Relaxed structures from a DFT study of these cases:
- an O vacancy with added N near the interface of amorphous Al2O3 on amorphous InGaZnO4
- an O vacancy near the interface of amorphous Al2O3 on amorphous InGaZnO4

They can include metastable forms and reference structures, such as a clean host or a free molecule. Learned potentials proposed many of the starting structures, and made any amorphous part.

A periodic cell (Al52Ga20In20NO157Zn20, charge +3, net moment 2 μB), relaxed in r2SCAN:
270
Lattice="11 0 0 0 11 0 0 0 25.6374" pbc="T T T"
Ga 8.283 3.706 0.334
In 3.633 7.057 0.261
O 7.627 9.482 0.318
O 0.358 9.894 0.253
In 2.527 3.835 0.538
Zn 7.014 0.288 0.612
Zn 3.578 0.645 0.676
O 5.755 7.141 0.818
O 1.563 7.616 0.885
In 10.974 6.129 1.047
O 8.978 5.27 1.094
In 9.47 9.06 1.053
Ga 5.77 5.272 1.209
O 6.001 3.293 1.305
O 3.872 5.307 1.318
Zn 10.905 2.87 1.633
O 0.435 0.987 1.733
O 3.088 2.166 1.744
O 9.007 2.608 1.689
Zn 1.525 9.362 1.779
O 4.132 8.984 1.928
N 3.407 9.985 1.877
O 0.907 4.441 2.123
O 6.184 0.351 2.353
O 9.741 7.439 2.503
O 9.022 10.439 2.593
Ga 6.086 2.122 2.673
O 6.444 5.614 3.027
Zn 8.589 5.694 2.976
Ga 10.565 0.239 3.133
O 0.555 9.611 3.439
Ga 2.958 1.966 3.541
Zn 8.98 2.751 3.617
O 1.225 6.746 3.558
O 4.732 2.591 3.905
Ga 1.427 4.879 3.857
Ga 10.807 7.874 3.936
In 7.509 10.764 4.042
O 7.299 2.026 4.112
Zn 5.138 4.595 4.117
O 6.068 9.198 4.203
O 9.478 4.471 4.286
Zn 2.976 7.059 4.299
O 1.762 3.054 4.371
O 3.334 5.209 4.408
O 10.288 1.383 4.547
In 6.309 7.23 4.49
O 2.862 0.423 4.571
In 4.538 10.301 5.027
O 8.177 6.82 5.148
O 3.131 8.677 5.147
Zn 1.583 9.907 5.055
Ga 5.777 2.315 5.556
Zn 0.116 3.037 5.588
O 6.285 4.104 5.658
O 10.813 8.134 5.721
O 8.715 10.119 5.681
O 6.152 0.495 5.764
O 0.952 4.993 5.762
In 8.497 4.856 6.083
O 5.107 6.679 6.107
In 2.812 4.039 6.284
O 4.094 2.269 6.511
In 9.888 0.58 6.62
In 8.857 8.219 6.729
O 0.927 10.686 6.714
Zn 0.403 6.523 6.767
O 9.603 2.74 6.905
Zn 2.538 0.997 6.962
O 1.407 2.627 7.122
In 3.892 7.957 7.137
O 4.246 10.105 7.176
Zn 5.737 5.263 7.424
O 9.597 6.218 7.449
O 1.818 7.619 7.66
In 6.56 10.745 7.723
O 7.097 8.706 7.825
O 3.991 4.465 7.936
O 7.514 4.497 7.9
Ga 0.876 9.256 7.919
O 8.509 0.451 8.243
O 6.084 1.867 8.439
Ga 4.386 2.663 8.452
O 10.168 8.891 8.488
In 8.097 2.59 8.551
In 0.294 3.091 8.822
O 3.309 1.077 8.899
Zn 8.676 5.523 9.095
Ga 3.911 10.198 9.107
O 10.994 1.035 9.192
O 5.846 6.105 9.248
O 4.212 8.305 9.172
O 1.988 9.732 9.345
O 9.528 3.806 9.679
Zn 2.219 7.644 9.742
In 6.343 8.107 9.709
O 5.7 10.435 9.733
Zn 1.657 0.538 9.999
O 1.727 3.9 10.038
Ga 9.985 7.906 10.096
O 8.318 7.053 10.236
In 9.446 0.182 10.293
O 4.542 3.355 10.303
Ga 4.69 5.25 10.36
O 0.471 6.912 10.419
Zn 6.037 1.312 10.486
O 7.949 1.69 10.556
O 3.18 6.345 10.798
Ga 2.915 2.994 11.205
O 9.715 9.353 11.23
O 2.191 1.371 11.605
In 1.203 5.292 11.647
In 9.164 2.94 11.739
O 3.367 9.323 11.806
O 5.886 8.475 11.941
O 5.438 5.901 12.019
Zn 7.526 6.325 12.015
Ga 4.217 7.485 11.976
O 10.131 0.959 12.21
O 5.206 1.207 12.201
O 0.028 3.544 12.32
O 8.173 4.61 12.44
Zn 4.947 10.323 12.38
O 2.838 4.166 12.587
Ga 0.854 1.253 12.867
Ga 9.776 8.964 13.042
O 8.279 7.8 13.216
Ga 2.241 9.094 13.276
Zn 4.372 4.856 13.441
O 0.496 8.26 13.381
O 3.216 7.34 13.485
Ga 5.978 1.977 13.649
O 0.455 5.581 13.615
O 7.861 2.144 13.675
Ga 6.661 8.464 13.774
O 1.458 10.747 13.789
O 5.904 3.782 13.961
Al 10.995 3.946 14.117
Al 7.724 4.079 14.065
O 6.2 10.21 14.06
O 0.543 2.209 14.401
O 9.492 10.035 14.506
Al 0.574 6.964 14.612
In 9.343 1.14 14.846
O 9.352 3.774 14.892
O 7.414 5.61 15.02
O 3 9.226 15.09
O 5.677 7.627 15.207
O 4.086 5.679 15.31
Al 3.567 7.501 15.3
O 5.322 1.469 15.35
Al 1.819 10.453 15.543
O 10.146 7.272 15.582
O 2.994 3.344 15.739
O 1.912 6.733 15.691
Al 6.158 10.946 15.673
Al 5.778 5.722 15.821
O 0.628 4.205 15.945
Al 2.402 5.008 16.026
Al 8.59 6.52 16.042
Al 9.764 9.023 15.975
Al 1.314 2.464 16.097
O 7.814 0.323 16.215
O 2.168 0.954 16.301
O 8.122 8.3 16.291
Al 4.543 2.762 16.374
O 0.38 9.71 16.365
O 10.433 1.867 16.627
Al 9.726 3.583 16.718
O 5.686 4.122 16.749
O 5.468 9.777 16.794
Al 6.456 8.242 16.892
O 8.882 5.174 17.194
O 8.012 2.845 17.256
O 6.615 6.417 17.347
O 3.887 7.658 17.258
Al 7.207 4.359 17.628
Al 7.883 1.185 17.759
O 2.432 5.184 17.795
Al 4.115 9.299 17.824
O 2.677 10.176 17.792
O 4.225 1.96 17.904
O 1.482 2.586 18.044
Al 0.915 9.613 18.089
Al 2.57 1.048 18.153
Al 2.65 6.85 18.287
O 10.268 3.543 18.524
O 1.309 7.95 18.523
O 6.427 0.618 18.587
Al 10.796 1.788 18.65
O 10.142 9.124 18.619
Al 1.135 4.286 18.693
O 6.697 8.537 18.668
O 0.796 0.237 18.845
O 9.204 0.803 18.854
O 0.112 5.741 18.994
Al 7.17 6.822 19.119
Al 9.415 5.066 19.234
O 7.394 4.778 19.339
O 8.905 6.85 19.284
Al 10.651 7.459 19.269
Al 5.038 1.589 19.468
O 4.569 9.355 19.642
Al 6.33 10.106 19.594
Al 9.338 10.254 19.717
O 3.316 0.93 19.898
O 3.43 6.688 19.875
O 1.929 4.198 20.345
O 5.935 6.467 20.354
O 0.389 1.95 20.461
O 5.896 2.861 20.488
O 7.816 9.931 20.537
Al 0.853 0.228 20.738
Al 4.751 7.766 20.685
O 5.568 0.367 20.839
Al 6.109 4.69 20.812
O 1.985 9.818 20.847
Al 3.699 10.492 20.923
O 9.665 4.754 20.973
O 0.002 7.538 21.006
Al 2.898 5.5 21.07
O 10.292 10.459 21.135
Al 1.286 3 21.485
Al 1.576 8.197 21.745
Al 6.554 1.695 21.817
O 4.347 4.677 21.755
Al 10.966 5.826 21.792
O 3.474 8.21 21.884
O 5.897 8.623 21.985
O 1.723 6.299 22.11
Al 7.41 9.554 22.221
O 8.2 2.413 22.27
Al 8.79 4.274 22.439
O 7.088 4.941 22.363
O 2.672 2.441 22.528
O 0.936 0.482 22.571
O 0.411 3.996 22.612
O 3.868 10.888 22.778
Al 4.102 3.377 22.95
Al 10.492 10.264 22.893
O 6.958 0.148 23.003
O 8.944 9.09 23.036
O 9.72 5.957 23.117
O 5.549 2.368 23.157
O 0.652 8.886 23.223
Al 2.442 0.821 23.296
Al 4.381 8.259 23.375
Al 6.463 5.831 23.787
Al 9.208 7.48 23.791
Al 5.352 10.973 23.804
Al 8.704 1.76 23.856
O 4.909 6.637 23.92
O 9.963 0.538 24.246
O 9.321 3.554 24.233
Al 0.116 3.932 24.303
O 7.524 7.179 24.297
O 2.884 8.341 24.498
O 5.396 9.304 24.476
O 4.048 3.503 24.733
Al 1.084 8.458 24.889
O 2.182 0.554 24.988
Al 5.733 2.744 25.053
O 6.62 4.589 25.096
O 7.506 1.998 25.172
O 1.071 5.137 25.162
O 10.273 7.674 25.221
O 5.21 0.925 25.31
Al 6.546 8.254 25.349
O 0.602 2.589 25.359
Al 0.463 0.74 25.52

A periodic cell (Al52Ga20In20NO157Zn20, charge +4, net moment 1 μB), relaxed in r2SCAN:
270
Lattice="11 0 0 0 11 0 0 0 25.6374" pbc="T T T"
O 0.283 9.886 0.231
Ga 8.283 3.681 0.321
O 7.55 9.432 0.275
In 2.512 3.822 0.523
Zn 6.979 0.249 0.607
In 3.5 7.114 0.612
Zn 3.579 0.661 0.652
O 5.667 7.127 0.765
O 1.448 7.661 1.012
In 9.395 9.034 1.04
O 8.933 5.263 1.092
In 10.915 6.104 1.081
Ga 5.747 5.244 1.152
O 5.969 3.262 1.276
O 3.852 5.255 1.386
Zn 10.92 2.85 1.643
O 0.423 0.95 1.729
O 3.058 2.151 1.742
O 9.022 2.603 1.683
Zn 1.423 9.493 1.785
N 3.343 9.992 1.874
O 4.043 8.976 2.012
O 0.888 4.44 2.141
O 6.125 0.338 2.342
O 9.688 7.441 2.515
O 8.954 10.456 2.545
Ga 6.042 2.111 2.656
O 6.412 5.632 2.99
Zn 8.534 5.694 2.97
Ga 10.488 0.254 3.121
Ga 2.927 1.977 3.541
O 0.479 9.636 3.466
Zn 8.944 2.781 3.605
O 1.188 6.749 3.603
O 4.701 2.607 3.892
Ga 1.396 4.884 3.874
Ga 10.765 7.882 3.943
In 7.466 10.768 4.029
O 7.267 2.033 4.082
Zn 5.105 4.608 4.073
O 6.034 9.198 4.211
O 9.451 4.494 4.28
O 1.735 3.06 4.385
O 3.306 5.219 4.429
Zn 2.92 7.064 4.385
O 10.249 1.405 4.532
In 6.281 7.228 4.492
O 2.84 0.436 4.574
In 4.513 10.315 5.031
Zn 1.548 9.934 5.05
O 8.144 6.835 5.167
O 3.093 8.705 5.173
Ga 5.756 2.341 5.532
Zn 0.107 3.055 5.604
O 6.259 4.131 5.633
O 10.782 8.148 5.733
O 8.689 10.129 5.658
O 6.129 0.52 5.753
O 0.932 5.008 5.785
In 8.489 4.877 6.084
O 5.071 6.696 6.11
In 2.806 4.072 6.299
O 4.08 2.299 6.511
In 9.865 0.597 6.583
In 8.838 8.237 6.732
O 0.907 10.718 6.712
Zn 0.385 6.546 6.779
O 9.598 2.766 6.907
Zn 2.51 1.036 6.96
In 3.875 7.982 7.147
O 1.403 2.674 7.154
O 4.262 10.121 7.181
Zn 5.725 5.281 7.406
O 9.58 6.238 7.47
O 1.798 7.655 7.671
In 6.545 10.758 7.703
O 7.091 8.726 7.829
O 7.494 4.501 7.891
Ga 0.861 9.294 7.923
O 3.986 4.489 7.963
O 8.501 0.468 8.212
Ga 4.381 2.68 8.449
O 6.071 1.873 8.451
In 8.078 2.592 8.531
O 10.155 8.943 8.519
In 0.258 3.129 8.831
O 3.306 1.104 8.894
Zn 8.633 5.54 9.099
Ga 3.905 10.228 9.097
O 0.004 1.061 9.157
O 5.868 6.133 9.24
O 4.2 8.327 9.181
O 1.986 9.779 9.343
O 9.472 3.799 9.702
In 6.34 8.139 9.712
O 5.693 10.435 9.728
Zn 2.238 7.725 9.751
Zn 1.656 0.595 9.993
O 1.656 3.898 10.13
Ga 9.99 7.941 10.117
In 9.477 0.181 10.238
O 4.53 3.373 10.309
Ga 4.711 5.261 10.336
O 8.33 7.08 10.251
O 0.503 6.984 10.444
Zn 6.014 1.289 10.478
O 7.934 1.621 10.542
O 3.2 6.368 10.774
Ga 2.924 3.008 11.229
O 9.74 9.4 11.262
O 2.227 1.371 11.62
In 1.345 5.426 11.644
In 9.031 2.913 11.735
O 3.367 9.312 11.825
O 5.448 5.899 12.006
Zn 7.52 6.35 12.015
Ga 4.244 7.492 11.98
O 5.899 8.482 11.951
O 10.259 1.122 12.115
O 5.205 1.21 12.204
O 10.859 3.731 12.353
Zn 4.943 10.324 12.399
O 8.181 4.638 12.46
O 2.843 4.193 12.604
Ga 0.947 1.16 12.926
Ga 9.778 8.953 13.063
O 8.283 7.806 13.222
Ga 2.252 9.057 13.298
O 0.496 8.238 13.388
Zn 4.399 4.867 13.453
O 3.221 7.29 13.469
O 0.442 5.576 13.574
Ga 5.982 1.973 13.65
O 7.88 2.133 13.65
Ga 6.672 8.472 13.8
O 1.473 10.695 13.854
O 5.929 3.778 13.955
Al 7.734 4.105 14.086
O 6.21 10.223 14.064
Al 0.009 3.975 14.2
O 0.718 2.329 14.298
O 9.504 10.044 14.517
Al 0.557 6.954 14.625
In 9.273 1.123 14.916
O 9.358 3.76 14.907
O 7.43 5.621 15.032
O 3.064 9.203 15.062
O 5.694 7.63 15.217
O 4.12 5.681 15.323
Al 3.604 7.488 15.298
O 5.338 1.475 15.351
O 10.138 7.253 15.599
Al 1.908 10.414 15.628
O 1.928 6.722 15.655
Al 6.143 10.938 15.686
O 3.037 3.366 15.751
O 0.664 4.237 15.944
Al 5.806 5.742 15.852
Al 2.447 5.022 16.04
Al 9.784 9.018 15.999
Al 1.367 2.487 16.057
Al 8.572 6.526 16.101
O 7.792 0.306 16.249
O 2.211 0.983 16.264
O 8.138 8.32 16.31
Al 4.572 2.766 16.388
O 0.411 9.681 16.351
O 10.49 1.88 16.528
Al 9.719 3.553 16.735
O 5.714 4.128 16.761
O 5.476 9.764 16.797
Al 6.486 8.265 16.945
O 8.882 5.14 17.202
O 8.02 2.796 17.262
O 3.902 7.65 17.26
O 6.665 6.434 17.352
Al 7.23 4.316 17.65
O 2.673 10.159 17.66
Al 7.849 1.143 17.818
O 2.468 5.195 17.806
Al 4.126 9.3 17.83
O 4.255 1.941 17.902
O 1.504 2.59 18.024
Al 2.594 1.05 18.125
Al 0.928 9.591 18.073
Al 2.683 6.856 18.316
O 10.288 3.519 18.509
O 1.336 7.947 18.533
O 10.158 9.107 18.576
O 6.426 0.543 18.654
Al 10.852 1.79 18.657
Al 1.151 4.296 18.675
O 6.712 8.517 18.724
O 0.841 0.219 18.823
O 9.281 0.82 18.781
O 0.109 5.738 18.921
Al 9.433 5.055 19.23
Al 7.185 6.804 19.157
O 7.429 4.752 19.347
O 8.921 6.839 19.302
Al 10.668 7.444 19.263
Al 5.057 1.534 19.471
O 4.513 9.357 19.609
Al 9.431 10.298 19.669
Al 6.334 9.997 19.786
O 3.301 0.894 19.874
O 3.431 6.719 19.913
O 1.907 4.227 20.347
O 5.918 6.404 20.345
O 0.433 1.935 20.449
O 5.922 2.828 20.464
O 7.94 10.168 20.518
Al 0.934 0.215 20.721
Al 4.806 7.779 20.673
Al 6.115 4.645 20.8
O 2.025 9.776 20.847
O 5.525 0.369 20.89
Al 3.722 10.478 20.939
O 9.726 4.725 20.959
O 0.051 7.493 20.996
Al 2.929 5.492 21.076
O 10.395 10.405 21.094
Al 1.298 3.002 21.484
O 6.131 8.782 21.498
O 4.358 4.629 21.725
Al 1.61 8.182 21.737
Al 6.561 1.684 21.812
Al 0.015 5.8 21.809
O 3.582 8.244 21.937
O 1.783 6.307 22.144
Al 7.539 9.619 22.144
O 8.224 2.379 22.251
O 7.13 4.892 22.327
Al 8.822 4.229 22.406
O 2.678 2.447 22.529
O 0.966 0.478 22.555
O 0.44 3.997 22.628
O 3.846 10.905 22.779
Al 10.555 10.253 22.864
O 6.981 0.13 23.018
Al 4.114 3.37 22.953
O 9.003 9.077 23.009
O 9.748 5.934 23.108
O 5.581 2.395 23.152
O 0.702 8.868 23.235
Al 2.449 0.836 23.31
Al 4.172 8.041 23.54
Al 6.498 5.766 23.741
Al 5.345 10.878 23.746
Al 8.691 1.724 23.843
O 4.946 6.518 23.81
Al 9.211 7.456 23.76
O 9.979 0.532 24.214
O 9.319 3.531 24.224
Al 0.103 3.937 24.313
O 7.528 7.142 24.25
O 5.36 9.172 24.303
O 2.8 8.178 24.636
O 4.042 3.452 24.745
Al 0.997 8.412 24.93
O 2.159 0.527 24.994
Al 5.737 2.692 25.032
O 6.632 4.564 25.088
O 7.507 1.965 25.176
O 1.04 5.147 25.193
O 10.243 7.647 25.218
O 5.208 0.842 25.26
Al 6.5 8.191 25.266
O 0.604 2.587 25.363
Al 0.434 0.733 25.5

A periodic cell (Al52Ga20In20NO157Zn20, charge +3), relaxed in r2SCAN:
270
Lattice="11 0 0 0 11 0 0 0 25.6374" pbc="T T T"
O 0.286 9.88 0.249
Ga 8.275 3.671 0.333
O 7.558 9.43 0.269
In 2.507 3.861 0.485
Zn 6.982 0.251 0.584
Zn 3.614 0.743 0.667
In 3.487 7.122 0.683
O 5.671 7.122 0.773
O 1.428 7.637 1.038
In 9.401 9.028 1.044
O 8.907 5.257 1.109
In 10.888 6.094 1.09
Ga 5.748 5.24 1.155
O 5.997 3.266 1.28
O 3.856 5.25 1.395
Zn 10.925 2.845 1.637
N 3.327 10.033 1.635
O 0.436 0.954 1.731
O 3.064 2.247 1.705
O 9.027 2.59 1.686
O 4.171 9.147 1.703
Zn 1.468 9.482 1.812
O 0.869 4.441 2.149
O 6.141 0.346 2.317
O 9.683 7.426 2.527
O 8.947 10.447 2.539
Ga 6.053 2.111 2.661
O 6.388 5.615 3.005
Zn 8.517 5.689 2.996
Ga 10.489 0.236 3.102
Ga 2.921 1.966 3.486
O 0.458 9.608 3.459
Zn 8.938 2.747 3.61
O 1.196 6.726 3.646
O 4.693 2.575 3.894
Ga 1.384 4.85 3.881
Ga 10.772 7.863 3.952
In 7.439 10.735 4.008
O 7.259 2.004 4.098
Zn 5.093 4.579 4.086
O 2.881 0.272 4.207
O 5.971 9.179 4.153
O 9.425 4.466 4.282
O 1.727 3 4.391
O 3.286 5.167 4.445
O 10.247 1.366 4.526
Zn 2.913 7.013 4.48
In 6.253 7.222 4.496
Zn 1.566 9.965 5.01
In 4.49 10.307 5.068
O 8.109 6.792 5.164
O 3.076 8.688 5.2
Ga 5.719 2.288 5.551
Zn 0.055 3.025 5.615
O 8.651 10.082 5.647
O 6.215 4.076 5.658
O 10.764 8.113 5.746
O 6.125 0.472 5.758
O 0.905 4.942 5.782
In 8.449 4.817 6.088
O 5.038 6.675 6.106
In 2.77 3.957 6.275
O 4.01 2.156 6.504
In 9.815 0.558 6.562
In 8.817 8.188 6.734
O 0.906 10.688 6.697
O 9.481 2.71 6.825
Zn 0.367 6.491 6.771
Zn 2.433 0.98 7.15
O 1.326 2.612 7.168
In 3.878 7.966 7.182
O 4.226 10.109 7.212
Zn 5.694 5.247 7.418
O 9.559 6.19 7.444
O 1.797 7.591 7.664
In 6.548 10.736 7.729
O 7.059 8.691 7.822
O 3.97 4.399 7.9
O 7.469 4.485 7.913
Ga 0.845 9.227 7.887
O 8.513 0.428 8.244
O 6.077 1.847 8.417
Ga 4.384 2.638 8.461
In 8.092 2.576 8.539
O 10.145 8.873 8.486
In 0.319 3.085 8.927
O 3.304 1.071 8.976
Zn 8.649 5.514 9.094
O 5.795 6.113 9.228
O 4.199 8.312 9.212
Ga 3.908 10.194 9.155
O 0.011 1.033 9.254
O 1.962 9.719 9.32
O 9.514 3.795 9.662
Zn 2.192 7.64 9.748
In 6.338 8.099 9.725
O 5.707 10.437 9.746
Zn 1.641 0.469 10.089
O 1.781 3.91 10.064
Ga 9.974 7.906 10.107
O 8.304 7.052 10.235
In 9.445 0.184 10.319
O 4.566 3.352 10.303
Ga 4.691 5.249 10.388
O 0.458 6.907 10.424
Zn 6.041 1.309 10.498
O 7.951 1.688 10.556
O 3.177 6.357 10.811
Ga 2.952 2.981 11.232
O 9.726 9.356 11.247
O 2.196 1.374 11.636
In 1.239 5.311 11.665
In 9.155 2.945 11.757
O 3.365 9.355 11.803
O 5.446 5.918 12.021
Zn 7.532 6.343 12.037
Ga 4.221 7.505 11.978
O 5.889 8.49 11.951
O 10.146 0.98 12.241
O 5.202 1.226 12.21
O 10.998 3.622 12.296
O 8.157 4.618 12.438
Zn 4.951 10.338 12.411
O 2.879 4.174 12.59
Ga 0.873 1.244 12.91
Ga 9.791 8.976 13.07
O 8.287 7.818 13.221
Ga 2.257 9.111 13.293
O 0.513 8.275 13.392
Zn 4.389 4.878 13.471
O 3.234 7.36 13.492
O 0.531 5.605 13.641
Ga 5.986 1.994 13.656
O 7.871 2.157 13.679
Ga 6.675 8.482 13.794
O 1.477 10.754 13.827
O 5.919 3.797 13.973
Al 0.019 3.982 14.106
Al 7.737 4.101 14.074
O 6.218 10.234 14.061
O 0.65 2.301 14.369
O 9.501 10.044 14.534
Al 0.601 6.992 14.639
In 9.323 1.144 14.879
O 9.377 3.794 14.88
O 7.434 5.632 15.025
O 3.064 9.257 15.075
O 5.702 7.649 15.22
O 4.115 5.711 15.323
Al 3.61 7.533 15.312
O 5.334 1.486 15.353
O 10.163 7.287 15.596
Al 1.889 10.47 15.584
O 3.029 3.392 15.75
O 1.946 6.78 15.714
Al 6.167 10.96 15.682
Al 5.806 5.755 15.843
O 0.648 4.247 15.97
Al 2.428 5.05 16.041
Al 9.793 9.039 16.017
Al 1.354 2.508 16.076
Al 8.601 6.542 16.063
O 7.815 0.337 16.237
O 2.214 1.006 16.282
O 8.146 8.321 16.315
O 0.425 9.719 16.349
Al 4.569 2.788 16.378
O 10.484 1.894 16.577
Al 9.762 3.6 16.707
O 5.715 4.145 16.757
O 5.497 9.787 16.797
Al 6.49 8.272 16.94
O 8.9 5.178 17.192
O 8.036 2.837 17.254
O 3.924 7.687 17.269
O 6.65 6.442 17.358
Al 7.241 4.353 17.631
O 2.695 10.197 17.71
Al 7.868 1.182 17.798
O 2.477 5.217 17.812
Al 4.146 9.336 17.834
O 4.265 1.968 17.9
O 1.516 2.61 18.04
Al 2.606 1.076 18.132
Al 0.95 9.623 18.066
Al 2.687 6.886 18.301
O 10.302 3.557 18.511
O 1.343 7.98 18.537
O 6.444 0.571 18.646
Al 10.848 1.815 18.638
O 10.161 9.134 18.56
Al 1.152 4.32 18.669
O 6.718 8.536 18.721
O 0.834 0.24 18.834
O 9.276 0.852 18.798
O 0.12 5.772 18.928
Al 9.443 5.083 19.22
Al 7.19 6.822 19.15
O 7.437 4.781 19.337
O 8.927 6.866 19.31
Al 10.674 7.476 19.261
Al 5.076 1.563 19.459
O 4.53 9.385 19.621
Al 9.442 10.323 19.663
Al 6.35 10.023 19.773
O 3.317 0.935 19.882
O 3.433 6.751 19.908
O 1.907 4.249 20.346
O 5.925 6.429 20.348
O 0.431 1.952 20.455
O 5.939 2.853 20.456
O 7.952 10.174 20.516
Al 0.935 0.235 20.723
Al 4.812 7.803 20.683
Al 6.128 4.668 20.788
O 5.545 0.396 20.884
O 2.042 9.803 20.859
Al 3.735 10.517 20.932
O 9.732 4.747 20.952
O 0.059 7.523 20.997
Al 2.932 5.516 21.062
O 10.402 10.413 21.098
Al 1.303 3.021 21.477
O 6.135 8.799 21.515
O 4.362 4.649 21.707
Al 1.623 8.201 21.739
Al 6.573 1.705 21.803
Al 0.018 5.822 21.797
O 3.583 8.241 21.957
O 1.784 6.318 22.14
Al 7.549 9.631 22.141
O 8.24 2.388 22.245
O 7.142 4.904 22.32
Al 8.834 4.241 22.398
O 2.682 2.465 22.529
O 0.971 0.489 22.564
O 0.435 4.005 22.625
O 3.858 10.927 22.772
Al 4.122 3.391 22.936
Al 10.566 10.257 22.868
O 6.989 0.14 23.019
O 9.01 9.084 23.011
O 5.598 2.432 23.133
O 9.752 5.949 23.102
Al 2.458 0.852 23.313
O 0.716 8.876 23.251
Al 4.165 8.027 23.561
Al 6.508 5.768 23.738
Al 5.352 10.874 23.741
Al 8.703 1.73 23.838
O 4.958 6.515 23.809
Al 9.211 7.464 23.761
O 9.985 0.532 24.218
O 9.317 3.541 24.224
Al 0.096 3.932 24.307
O 7.532 7.145 24.258
O 5.351 9.174 24.313
O 4.052 3.475 24.728
O 2.8 8.153 24.67
Al 0.997 8.406 24.949
O 2.177 0.537 25.001
Al 5.749 2.709 25.008
O 6.632 4.563 25.082
O 5.224 0.873 25.23
O 7.519 1.972 25.168
O 1.017 5.151 25.192
O 10.242 7.641 25.223
Al 6.496 8.191 25.271
O 0.602 2.584 25.354
Al 0.449 0.725 25.505
